Relaxed structures: R-3m Sb(0001) on P-3m1 Ta2C(0001)

7 cells of Sb(0001) on 13 of Ta2C(0001), with [5-4-10] along [7-5-20]; the film is strained by −2.3% and −2.3% in the plane and +3.2% along its normal. The learned potential PET-MAD placed the film on the substrate, for up to three pairs of terminations. DFT then relaxed up to 6 Å on each side of the interface, with the rest of the substrate held and the rest of the film rigid, and the same atoms of each slab alone.

The interface (C39Sb56Ta78), relaxed in r2SCAN+rVV10:
173
Lattice="-3.1026 10.7478 0 -7.7565 -8.0609 0 0 0 43.2" pbc="T T F"
Ta -7.755 -4.474 7.618
Ta -4.653 -4.474 7.618
Ta -9.307 -1.787 7.618
Ta -6.204 -1.787 7.618
Ta -3.101 -1.787 7.618
Ta -7.755 0.9 7.618
Ta -4.653 0.9 7.618
Ta -1.55 0.9 7.618
Ta -9.307 3.587 7.618
Ta -6.204 3.587 7.618
Ta -3.101 3.587 7.618
Ta -4.653 6.274 7.618
Ta -3.101 8.961 7.618
C -7.752 -8.056 8.885
C -6.201 -5.37 8.885
C -7.752 -2.683 8.885
C -4.649 -2.683 8.885
C -9.303 0.004 8.885
C -6.201 0.004 8.885
C -3.098 0.004 8.885
C -7.752 2.691 8.885
C -4.649 2.691 8.885
C -1.547 2.691 8.885
C -6.201 5.378 8.885
C -3.098 5.378 8.885
C -4.649 8.065 8.885
Ta -7.752 -6.266 10.131
Ta -6.2 -3.579 10.131
Ta -7.752 -0.892 10.131
Ta -4.649 -0.892 10.131
Ta -1.546 -0.892 10.131
Ta -9.303 1.795 10.131
Ta -6.2 1.795 10.131
Ta -3.098 1.795 10.131
Ta -7.752 4.482 10.131
Ta -4.649 4.482 10.131
Ta -1.546 4.482 10.131
Ta -6.2 7.169 10.131
Ta -3.098 7.169 10.131
Ta -7.757 -4.478 12.546
Ta -4.654 -4.478 12.546
Ta -9.308 -1.791 12.546
Ta -6.205 -1.791 12.546
Ta -3.103 -1.791 12.546
Ta -7.757 0.896 12.546
Ta -4.654 0.896 12.546
Ta -1.551 0.896 12.546
Ta -9.308 3.583 12.546
Ta -6.205 3.583 12.546
Ta -3.103 3.583 12.546
Ta -4.654 6.269 12.546
Ta -3.103 8.957 12.546
C -6.205 -5.374 13.798
C -7.757 -2.687 13.798
C -4.654 -2.687 13.798
C -9.308 0 13.798
C -6.205 0 13.798
C -3.103 0 13.798
C 0 0 13.798
C -7.757 2.687 13.798
C -4.654 2.687 13.798
C -1.551 2.687 13.798
C -6.205 5.374 13.798
C -3.103 5.374 13.798
C -4.654 8.061 13.798
Ta -7.757 -6.269 15.051
Ta -6.205 -3.583 15.051
Ta -7.757 -0.896 15.051
Ta -4.654 -0.896 15.051
Ta -1.551 -0.896 15.051
Ta -9.308 1.791 15.051
Ta -6.205 1.791 15.051
Ta -3.103 1.791 15.051
Ta -7.757 4.478 15.051
Ta -4.654 4.478 15.051
Ta -1.551 4.478 15.051
Ta -6.205 7.165 15.051
Ta -3.103 7.165 15.051
Ta -7.756 -4.488 17.466
Ta -4.65 -4.486 17.507
Ta -9.31 -1.795 17.464
Ta -6.191 -1.792 17.497
Ta -3.107 -1.797 17.527
Ta -7.755 0.895 17.499
Ta -4.663 0.883 17.506
Ta -1.559 0.871 17.495
Ta -9.311 3.57 17.5
Ta -6.216 3.579 17.502
Ta -3.111 3.577 17.466
Ta -4.673 6.275 17.495
Ta -3.111 8.957 17.507
C -6.215 -5.385 18.723
C -7.759 -2.695 18.693
C -9.3 -0.006 18.717
C -4.656 2.696 18.719
C -1.559 2.686 18.692
C -3.101 5.372 18.693
C -4.648 -2.692 18.767
C -6.207 -0.007 18.761
C -3.109 -0.009 18.766
C -0.005 -0.001 18.762
C -7.758 2.683 18.779
C -6.203 5.372 18.763
C -4.658 8.064 18.765
Ta -7.777 -6.246 19.939
Ta -6.22 -3.586 19.94
Ta -7.772 -0.92 19.941
Ta -3.098 1.803 19.938
Ta -4.625 4.48 19.944
Ta -1.551 4.479 19.924
Ta -3.089 7.151 19.938
Ta -9.316 1.761 19.986
Ta -6.172 1.798 19.988
Ta -7.777 4.499 19.987
Ta -4.646 -0.908 20.066
Ta -1.563 -0.898 20.068
Ta -6.199 7.178 20.06
Sb -7.4 0.462 22.285
Sb -9.829 3.486 22.28
Sb -5.99 4.024 22.292
Sb -5.137 -3.111 22.392
Sb -3.19 0.619 22.39
Sb -4.066 7.819 22.388
Sb -1.548 4.473 22.646
Sb -5.239 -0.688 23.98
Sb -1.052 -0.493 23.984
Sb -6.09 6.5 23.98
Sb -7.141 -4.647 24.272
Sb -9.467 -1.18 24.278
Sb -7.768 2.673 24.265
Sb -3.553 3.124 24.269
Sb -7.358 -2.261 26.187
Sb -1.386 2.07 26.196
Sb -3.708 5.5 26.198
Sb -3.115 -1.821 26.272
Sb -5.568 1.652 26.34
Sb -7.991 5.071 26.344
Sb -9.744 1.265 26.351
Sb -6.881 -7.06 27.909
Sb -5.108 -3.221 27.909
Sb -7.546 0.234 27.909
Sb -3.335 0.618 27.909
Sb -5.773 4.072 27.909
Sb -1.562 4.456 27.909
Sb -4 7.911 27.909
Sb -7.103 -4.628 30.238
Sb -9.541 -1.173 30.238
Sb -5.33 -0.789 30.238
Sb -1.12 -0.406 30.238
Sb -7.768 2.665 30.238
Sb -3.558 3.049 30.238
Sb -5.995 6.504 30.238
Sb -7.327 -2.197 31.785
Sb -3.116 -1.814 31.785
Sb -9.764 1.257 31.785
Sb -5.554 1.641 31.785
Sb -1.343 2.025 31.785
Sb -7.992 5.096 31.785
Sb -3.781 5.48 31.785
Sb -6.88 -7.053 34.186
Sb -5.107 -3.215 34.186
Sb -7.545 0.24 34.186
Sb -3.334 0.624 34.186
Sb -5.772 4.079 34.186
Sb -1.561 4.462 34.186
Sb -3.999 7.917 34.186
Sb -7.104 -4.624 35.738
Sb -9.541 -1.169 35.738
Sb -5.331 -0.785 35.738
Sb -1.12 -0.401 35.738
Sb -7.768 2.67 35.738
Sb -3.558 3.053 35.738
Sb -5.995 6.508 35.738

The strained slab of R-3m Sb(0001) alone (Sb56), relaxed in r2SCAN+rVV10:
56
Lattice="-3.1026 10.7478 0 -7.7565 -8.0609 0 0 0 26.88" pbc="T T F"
Sb -6.864 -7.07 6.786
Sb -5.093 -3.234 6.783
Sb -7.529 0.224 6.782
Sb -3.32 0.606 6.783
Sb -5.759 4.059 6.784
Sb -1.547 4.444 6.784
Sb -3.983 7.899 6.782
Sb -7.087 -4.639 8.332
Sb -9.525 -1.184 8.333
Sb -5.313 -0.8 8.334
Sb -1.103 -0.416 8.334
Sb -7.751 2.654 8.335
Sb -3.541 3.038 8.333
Sb -5.977 6.493 8.334
Sb -7.311 -2.212 10.725
Sb -3.099 -1.827 10.726
Sb -9.748 1.243 10.727
Sb -5.536 1.627 10.727
Sb -1.327 2.012 10.726
Sb -7.975 5.083 10.726
Sb -3.764 5.465 10.726
Sb -6.867 -7.073 12.269
Sb -5.095 -3.234 12.269
Sb -7.532 0.221 12.269
Sb -3.322 0.604 12.269
Sb -5.759 4.059 12.269
Sb -1.549 4.443 12.269
Sb -3.986 7.898 12.269
Sb -7.09 -4.641 14.599
Sb -9.528 -1.187 14.599
Sb -5.317 -0.803 14.599
Sb -1.106 -0.419 14.599
Sb -7.755 2.652 14.599
Sb -3.544 3.036 14.599
Sb -5.982 6.49 14.599
Sb -7.313 -2.211 16.145
Sb -3.103 -1.827 16.145
Sb -9.751 1.244 16.145
Sb -5.54 1.628 16.145
Sb -1.33 2.012 16.145
Sb -7.978 5.082 16.145
Sb -3.768 5.466 16.145
Sb -6.867 -7.066 18.546
Sb -5.094 -3.228 18.546
Sb -7.532 0.227 18.546
Sb -3.321 0.611 18.546
Sb -5.759 4.065 18.546
Sb -1.548 4.449 18.546
Sb -3.986 7.904 18.546
Sb -7.09 -4.637 20.098
Sb -9.528 -1.182 20.098
Sb -5.317 -0.798 20.098
Sb -1.107 -0.414 20.098
Sb -7.755 2.656 20.098
Sb -3.544 3.04 20.098
Sb -5.982 6.495 20.098
